Relaxed structures: La3Ga

In La3Ga, one Ga atom in 6 was replaced by Al or Si. All runs used one cell of 24 atoms, in which the atoms and the lattice relaxed.

La3Ga (P63/mmc), relaxed in r2SCAN:
{"group": "P6_3/mmc", "cell": {"a": 7.225, "c": 5.313}, "sites": [["Ga", "2c", "1/3", "2/3", 0.25], ["La", "6h", 0.1831, 0.3663, 0.75]]}

La3Ga (P63/mmc), relaxed in PBEsol:
{"group": "P6_3/mmc", "cell": {"a": 7.047, "c": 5.255}, "sites": [["Ga", "2c", "1/3", "2/3", 0.25], ["La", "6h", 0.182, 0.3641, 0.75]]}

La3Ga (P63/mmc), relaxed in r2SCAN+SOC:
{"group": "P6_3/mmc", "cell": {"a": 7.228, "c": 5.311}, "sites": [["Ga", "2c", "1/3", "2/3", 0.25], ["La", "6h", 0.1831, 0.3661, 0.75]]}

Al substituting for Ga in La3Ga (P63/mmc), 1 in 6, relaxed in r2SCAN:
{"group": "R32", "cell": {"a": 12.527, "c": 15.999}, "sites": [["Al", "3a", 0, 0, 0], ["Ga", "6c", 0, 0, 0.3346], ["Ga", "9e", 0, 0.3309, 0.5], ["La", "9d", 0, 0.4836, 0], ["La", "9e", 0, 0.8499, 0.5], ["La", "18f", 0.0083, 0.4879, 0.6687], ["La", "18f", 0.0177, 0.8588, 0.8303]]}

Al substituting for Ga in La3Ga (P63/mmc), 1 in 6, relaxed in PBEsol:
{"group": "R32", "cell": {"a": 12.218, "c": 15.826}, "sites": [["Al", "3b", 0, 0, 0.5], ["Ga", "6c", 0, 0, 0.1652], ["Ga", "9d", 0, 0.3312, 0], ["La", "9d", 0, 0.8484, 0], ["La", "9e", 0, 0.484, 0.5], ["La", "18f", 0.0044, 0.4875, 0.1688], ["La", "18f", 0.0159, 0.8567, 0.3301]]}

Al substituting for Ga in La3Ga (P63/mmc), 1 in 6, relaxed in r2SCAN+SOC:
{"group": "R32", "cell": {"a": 12.534, "c": 15.995}, "sites": [["Al", "3a", 0, 0, 0], ["Ga", "6c", 0, 0, 0.3346], ["Ga", "9e", 0, 0.3308, 0.5], ["La", "9d", 0, 0.4838, 0], ["La", "9e", 0, 0.85, 0.5], ["La", "18f", 0.0091, 0.4883, 0.6687], ["La", "18f", 0.0183, 0.859, 0.8303]]}

Si substituting for Ga in La3Ga (P63/mmc), 1 in 6, relaxed in r2SCAN:
{"group": "R32", "cell": {"a": 12.492, "c": 15.909}, "sites": [["Ga", "6c", 0, 0, 0.3329], ["Ga", "9e", 0, 0.3308, 0.5], ["La", "9d", 0, 0.4836, 0], ["La", "9e", 0, 0.85, 0.5], ["La", "18f", 0.0131, 0.4902, 0.6686], ["La", "18f", 0.0165, 0.859, 0.834], ["Si", "3a", 0, 0, 0]]}

Si substituting for Ga in La3Ga (P63/mmc), 1 in 6, relaxed in PBEsol:
{"group": "R32", "cell": {"a": 12.189, "c": 15.711}, "sites": [["Ga", "6c", 0, 0, 0.1678], ["Ga", "9d", 0, 0.3323, 0], ["La", "9d", 0, 0.8494, 0], ["La", "9e", 0, 0.485, 0.5], ["La", "18f", 0.0018, 0.8498, 0.3357], ["La", "18f", 0.008, 0.4882, 0.1671], ["Si", "3b", 0, 0, 0.5]]}

Si substituting for Ga in La3Ga (P63/mmc), 1 in 6, relaxed in r2SCAN+SOC:
{"group": "R32", "cell": {"a": 12.493, "c": 15.911}, "sites": [["Ga", "6c", 0, 0, 0.3329], ["Ga", "9e", 0, 0.3302, 0.5], ["La", "9d", 0, 0.4839, 0], ["La", "9e", 0, 0.8499, 0.5], ["La", "18f", 0.0141, 0.4908, 0.6687], ["La", "18f", 0.018, 0.8598, 0.8339], ["Si", "3a", 0, 0, 0]]}
